Relaxed structures from a DFT study of the etch step *NbCl4 + *Cl → NbCl5(g) (the Nb is an adatom, and takes Cl from the terrace) on Nb(110) with 0.8 Cl per nm² on its terrace

They can include metastable forms and reference structures, such as a clean host or a free molecule. Learned potentials proposed many of the starting structures, and made any amorphous part.

A slab (Cl5Nb65), relaxed in r2SCAN+rVV10 with the first 32 atoms held:
70
Lattice="11.4108 0 0 -3.8036 10.7582 0 0 0 22.5" pbc="T T F"
Nb 0.951 1.345 6
Nb 3.804 1.345 6
Nb 6.656 1.345 6
Nb 9.509 1.345 6
Nb 0 4.034 6
Nb 2.853 4.034 6
Nb 5.705 4.034 6
Nb 8.558 4.034 6
Nb -0.951 6.724 6
Nb 1.902 6.724 6
Nb 4.755 6.724 6
Nb 7.607 6.724 6
Nb -1.902 9.413 6
Nb 0.951 9.413 6
Nb 3.804 9.413 6
Nb 6.656 9.413 6
Nb 0 0 8.329
Nb 2.853 0 8.329
Nb 5.705 0 8.329
Nb 8.558 0 8.329
Nb -0.951 2.69 8.329
Nb 1.902 2.69 8.329
Nb 4.755 2.69 8.329
Nb 7.607 2.69 8.329
Nb -1.902 5.379 8.329
Nb 0.951 5.379 8.329
Nb 3.804 5.379 8.329
Nb 6.656 5.379 8.329
Nb -2.853 8.069 8.329
Nb 0 8.069 8.329
Nb 2.853 8.069 8.329
Nb 5.705 8.069 8.329
Nb 9.522 1.313 10.609
Nb -0.041 4.037 10.641
Nb 2.818 4.007 10.598
Nb 4.768 6.746 10.627
Nb -1.907 9.424 10.649
Nb 3.823 9.405 10.646
Nb 6.669 9.422 10.601
Nb 3.82 1.349 10.71
Nb 6.675 1.326 10.67
Nb 0.951 1.355 10.691
Nb 5.739 4.019 10.695
Nb 8.568 4.036 10.674
Nb -0.977 6.744 10.7
Nb 7.593 6.738 10.653
Nb 1.893 6.768 10.657
Nb 0.939 9.43 10.673
Nb 3.817 5.421 12.741
Nb 2.87 0.027 12.924
Nb 7.751 2.585 12.927
Nb 10.458 2.638 12.908
Nb 9.388 5.439 12.899
Nb 8.487 8.114 12.892
Nb 1.992 10.713 12.857
Nb 4.844 10.697 12.902
Nb 7.593 10.732 12.898
Nb 1.891 2.782 12.986
Nb 6.735 5.37 13.046
Nb 0.869 5.464 12.98
Nb 2.84 8.133 13.019
Nb 5.713 8.108 12.971
Nb -0.084 8.186 12.955
Nb 4.789 2.709 13.084
Cl 6.499 3.568 14.886
Cl 0.228 3.801 14.917
Nb 2.646 4.727 14.877
Cl 4.848 6.455 14.893
Cl 1.419 7.103 15.01
Cl 3.307 2.269 15.151

A slab (Cl5Nb65), relaxed in r2SCAN+rVV10 with the first 32 atoms held:
70
Lattice="11.4108 0 0 -3.8036 10.7582 0 0 0 22.5" pbc="T T F"
Nb 0.951 1.345 6
Nb 3.804 1.345 6
Nb 6.656 1.345 6
Nb 9.509 1.345 6
Nb 0 4.034 6
Nb 2.853 4.034 6
Nb 5.705 4.034 6
Nb 8.558 4.034 6
Nb -0.951 6.724 6
Nb 1.902 6.724 6
Nb 4.755 6.724 6
Nb 7.607 6.724 6
Nb -1.902 9.413 6
Nb 0.951 9.413 6
Nb 3.804 9.413 6
Nb 6.656 9.413 6
Nb 0 0 8.329
Nb 2.853 0 8.329
Nb 5.705 0 8.329
Nb 8.558 0 8.329
Nb -0.951 2.69 8.329
Nb 1.902 2.69 8.329
Nb 4.755 2.69 8.329
Nb 7.607 2.69 8.329
Nb -1.902 5.379 8.329
Nb 0.951 5.379 8.329
Nb 3.804 5.379 8.329
Nb 6.656 5.379 8.329
Nb -2.853 8.069 8.329
Nb 0 8.069 8.329
Nb 2.853 8.069 8.329
Nb 5.705 8.069 8.329
Nb 0.94 1.315 10.629
Nb 3.807 1.304 10.632
Nb 2.86 4.072 10.616
Nb 5.711 4.061 10.628
Nb -0.947 6.726 10.647
Nb 7.613 6.727 10.619
Nb 6.659 9.409 10.636
Nb 6.664 1.336 10.671
Nb 9.491 1.354 10.653
Nb 8.554 4.032 10.66
Nb -0.025 4.062 10.68
Nb 1.898 6.74 10.689
Nb 4.755 6.71 10.661
Nb -1.876 9.414 10.678
Nb 0.963 9.403 10.735
Nb 3.798 9.406 10.668
Nb 1.896 2.699 12.792
Nb 4.744 2.704 12.82
Nb 4.806 10.722 12.844
Nb 0.851 5.446 12.941
Nb 6.635 5.403 12.856
Nb 9.443 5.43 12.881
Nb 2.927 8.009 12.949
Nb 5.736 7.998 12.863
Nb -2.841 8.093 12.859
Nb -3.776 10.744 12.851
Nb 7.656 2.656 12.986
Nb 10.353 2.724 12.97
Nb -0.022 8.069 12.986
Nb 2.769 0.089 13.126
Nb 3.837 5.338 13.118
Nb 2.009 10.742 13.066
Cl 0.64 3.56 14.908
Cl 1.485 8.946 14.866
Cl 5.901 1.9 14.991
Nb 3.269 2.747 14.996
Cl 2.8 0.422 15.647
Cl 3.614 5.104 15.62

A slab (Cl5Nb65), relaxed in r2SCAN+rVV10 with the first 32 atoms held:
70
Lattice="11.4108 0 0 -3.8036 10.7582 0 0 0 22.5" pbc="T T F"
Nb 0.951 1.345 6
Nb 3.804 1.345 6
Nb 6.656 1.345 6
Nb 9.509 1.345 6
Nb 0 4.034 6
Nb 2.853 4.034 6
Nb 5.705 4.034 6
Nb 8.558 4.034 6
Nb -0.951 6.724 6
Nb 1.902 6.724 6
Nb 4.755 6.724 6
Nb 7.607 6.724 6
Nb -1.902 9.413 6
Nb 0.951 9.413 6
Nb 3.804 9.413 6
Nb 6.656 9.413 6
Nb 0 0 8.329
Nb 2.853 0 8.329
Nb 5.705 0 8.329
Nb 8.558 0 8.329
Nb -0.951 2.69 8.329
Nb 1.902 2.69 8.329
Nb 4.755 2.69 8.329
Nb 7.607 2.69 8.329
Nb -1.902 5.379 8.329
Nb 0.951 5.379 8.329
Nb 3.804 5.379 8.329
Nb 6.656 5.379 8.329
Nb -2.853 8.069 8.329
Nb 0 8.069 8.329
Nb 2.853 8.069 8.329
Nb 5.705 8.069 8.329
Nb 0.934 1.344 10.618
Nb 9.524 1.325 10.612
Nb -0.002 4.013 10.645
Nb -0.999 6.746 10.635
Nb 1.927 6.746 10.59
Nb 7.591 6.736 10.631
Nb -1.918 9.442 10.648
Nb 6.658 9.426 10.611
Nb 3.813 1.347 10.678
Nb 6.675 1.336 10.666
Nb 2.871 4 10.673
Nb 8.563 4.029 10.685
Nb 4.801 6.716 10.651
Nb 0.925 9.44 10.701
Nb 3.81 9.398 10.699
Nb 5.717 4.024 10.755
Nb 0.88 5.359 12.757
Nb 5.717 0.022 12.939
Nb 11.387 0.024 12.908
Nb 2.777 0.089 12.905
Nb 7.731 2.564 12.913
Nb 9.421 5.477 12.929
Nb 2.846 8.024 12.941
Nb -0.128 8.1 12.935
Nb 5.742 8.084 12.935
Nb 8.476 8.118 12.896
Nb 4.837 10.749 12.904
Nb -0.905 2.634 13.001
Nb 1.928 2.586 12.976
Nb 3.794 5.385 12.995
Nb 6.781 5.383 13.006
Nb 4.808 2.631 13.068
Nb 1.932 6.282 14.846
Cl 6.448 3.646 14.857
Cl -0.469 4.469 14.855
Cl 4.384 7.081 14.939
Cl 3.017 3.833 15.029
Cl 1.305 8.814 14.95

A slab (Cl5Nb65), relaxed in r2SCAN+rVV10 with the first 32 atoms held:
70
Lattice="11.4108 0 0 -3.8036 10.7582 0 0 0 22.5" pbc="T T F"
Nb 0.951 1.345 6
Nb 3.804 1.345 6
Nb 6.656 1.345 6
Nb 9.509 1.345 6
Nb 0 4.034 6
Nb 2.853 4.034 6
Nb 5.705 4.034 6
Nb 8.558 4.034 6
Nb -0.951 6.724 6
Nb 1.902 6.724 6
Nb 4.755 6.724 6
Nb 7.607 6.724 6
Nb -1.902 9.413 6
Nb 0.951 9.413 6
Nb 3.804 9.413 6
Nb 6.656 9.413 6
Nb 0 0 8.329
Nb 2.853 0 8.329
Nb 5.705 0 8.329
Nb 8.558 0 8.329
Nb -0.951 2.69 8.329
Nb 1.902 2.69 8.329
Nb 4.755 2.69 8.329
Nb 7.607 2.69 8.329
Nb -1.902 5.379 8.329
Nb 0.951 5.379 8.329
Nb 3.804 5.379 8.329
Nb 6.656 5.379 8.329
Nb -2.853 8.069 8.329
Nb 0 8.069 8.329
Nb 2.853 8.069 8.329
Nb 5.705 8.069 8.329
Nb 0.948 1.329 10.621
Nb -0.948 6.74 10.621
Nb -1.902 9.414 10.599
Nb 0.936 9.405 10.621
Nb 6.67 9.422 10.621
Nb 6.676 1.323 10.674
Nb 9.517 1.339 10.675
Nb 3.812 1.357 10.684
Nb 0 4.035 10.661
Nb 2.825 4.046 10.674
Nb 5.706 4.035 10.683
Nb 8.586 4.023 10.674
Nb 1.893 6.73 10.676
Nb 4.735 6.746 10.674
Nb 7.599 6.712 10.684
Nb 3.804 9.413 10.661
Nb -0.846 2.627 12.92
Nb 4.709 2.625 12.934
Nb 1.828 2.665 12.92
Nb -1.826 5.404 12.918
Nb 0.847 5.441 12.92
Nb 6.702 5.444 12.934
Nb -2.825 8.111 12.875
Nb -0.041 8.098 12.903
Nb 2.759 8.147 12.92
Nb 5.704 8.147 12.92
Nb -3.763 10.73 12.905
Nb -0.98 10.717 12.875
Nb 1.904 10.68 12.919
Nb 4.848 10.681 12.92
Nb 7.664 2.65 13.01
Nb 3.748 5.419 13.01
Cl 6.238 1.51 14.899
Cl 3.147 3.695 14.9
Cl 8.263 4.375 14.899
Cl 5.172 6.56 14.9
Nb 5.705 4.035 14.973
Cl 5.706 4.032 17.361
